Relaxed structures from a DFT study of the aqueous cleavage of the Si-Si bond of Si(OSiH3)(SiH3)(OH)-SiH3 (a cluster model of silicon with oxygen) by F⁻; 3 further explicit waters

They can include metastable forms and fragments. Learned potentials proposed many of the starting structures.

The reactants' complex (1 F, 16 H, 5 O and 4 Si atoms, charge -1, singlet), relaxed in B3LYP-D4 in a continuum of water:
26
pbc="F F F"
O 1.124 -0.26 -0.835
Si 1.07 0.467 0.64
Si 1.369 2.797 0.477
O -0.409 0.248 1.344
Si -1.683 -0.757 1.617
Si 2.703 -0.607 1.95
F -0.57 0.38 -2.541
O -2.318 1.878 -1.279
O -1.881 -1.878 -2.536
O 0.224 -2.947 -0.985
H 0.455 0.031 -1.554
H 2.676 3.117 -0.157
H 0.289 3.418 -0.34
H 1.345 3.421 1.828
H -1.214 -2.007 2.265
H -2.627 -0.056 2.518
H -2.366 -1.091 0.346
H 4.06 -0.407 1.373
H 2.436 -2.07 2.023
H 2.704 -0.062 3.335
H -1.638 1.332 -1.755
H -1.809 2.584 -0.854
H -1.42 -0.994 -2.561
H -2.626 -1.749 -1.93
H 0.67 -2.084 -0.864
H -0.561 -2.704 -1.524

The products' complex (1 F, 16 H, 5 O and 4 Si atoms, charge -1, singlet), relaxed in B3LYP-D4 in a continuum of water:
26
pbc="F F F"
O -0.366 0.372 1.642
Si 1.021 -0.352 1.434
Si 0.923 -2.692 1.335
O 1.865 0.159 0.112
Si 2.813 1.308 -0.582
Si -0.273 -0.372 -2.463
F 2.042 -0.008 2.682
O -1.068 2.524 0.273
O -2.621 -0.925 1.165
O -3.367 1.152 -0.585
H -0.743 1.72 0.783
H 2.286 -3.292 1.292
H 0.19 -3.144 0.123
H 0.221 -3.246 2.525
H 3.231 0.821 -1.917
H 2.06 2.578 -0.735
H 4.013 1.554 0.255
H 0.005 1.068 -2.253
H 0.99 -1.08 -2.783
H -1.211 -0.52 -3.605
H -0.432 2.635 -0.448
H -0.883 -0.959 -1.251
H -1.76 -0.455 1.385
H -3.12 -0.94 1.995
H -3.222 0.372 -0.005
H -2.594 1.722 -0.372

An intermediate (1 F, 16 H, 5 O and 4 Si atoms, charge -1, singlet), relaxed in B3LYP-D4 in a continuum of water:
26
pbc="F F F"
O -1.324 0.001 0.175
Si -0.057 -0.013 -0.973
Si 2.16 -0.368 -0.261
O 0.175 1.724 -0.807
Si -0.808 3.017 -0.669
Si -0.616 0.007 -3.262
F -0.309 -1.848 -1.107
O 0.786 -1.647 3.155
O -0.186 -3.367 1.167
O -0.502 0.723 2.671
H -1.735 -0.869 0.292
H 3.113 0.233 -1.242
H 2.426 0.32 1.037
H 2.578 -1.789 -0.088
H -0.082 4.23 -1.129
H -2.036 2.867 -1.499
H -1.239 3.248 0.736
H -1.935 -0.645 -3.524
H 0.387 -0.764 -4.056
H -0.683 1.364 -3.88
H 1.732 -1.465 3.045
H 0.172 -2.751 1.845
H -0.215 -2.84 0.342
H 0.343 -0.772 3.025
H -0.867 0.526 1.773
H -1.277 0.878 3.232

An intermediate (1 F, 16 H, 5 O and 4 Si atoms, charge -1, singlet), relaxed in B3LYP-D4 in a continuum of water:
26
pbc="F F F"
O -1.205 0.755 1.374
Si -0.475 -0.638 1.805
Si 1.609 -0.38 2.838
O -0.449 -1.72 0.599
Si -0.513 -2.205 -0.975
Si 2.542 0.313 -0.974
F -1.499 -1.258 2.906
O -0.084 2.196 -0.533
O -3.459 0.311 -0.399
O -1.933 1.477 -2.46
H -0.769 1.356 0.696
H 2.371 0.721 2.202
H 2.386 -1.642 2.76
H 1.39 -0.043 4.27
H 0.56 -3.199 -1.203
H -0.337 -1.049 -1.882
H -1.831 -2.837 -1.221
H 3.96 0.64 -0.51
H 2.412 -1.018 -0.239
H 2.915 -0.267 -2.338
H 0.171 3.114 -0.348
H 0.791 1.692 -0.706
H -3 0.685 -1.184
H -2.808 0.443 0.316
H -1.507 0.762 -2.957
H -1.237 1.79 -1.834
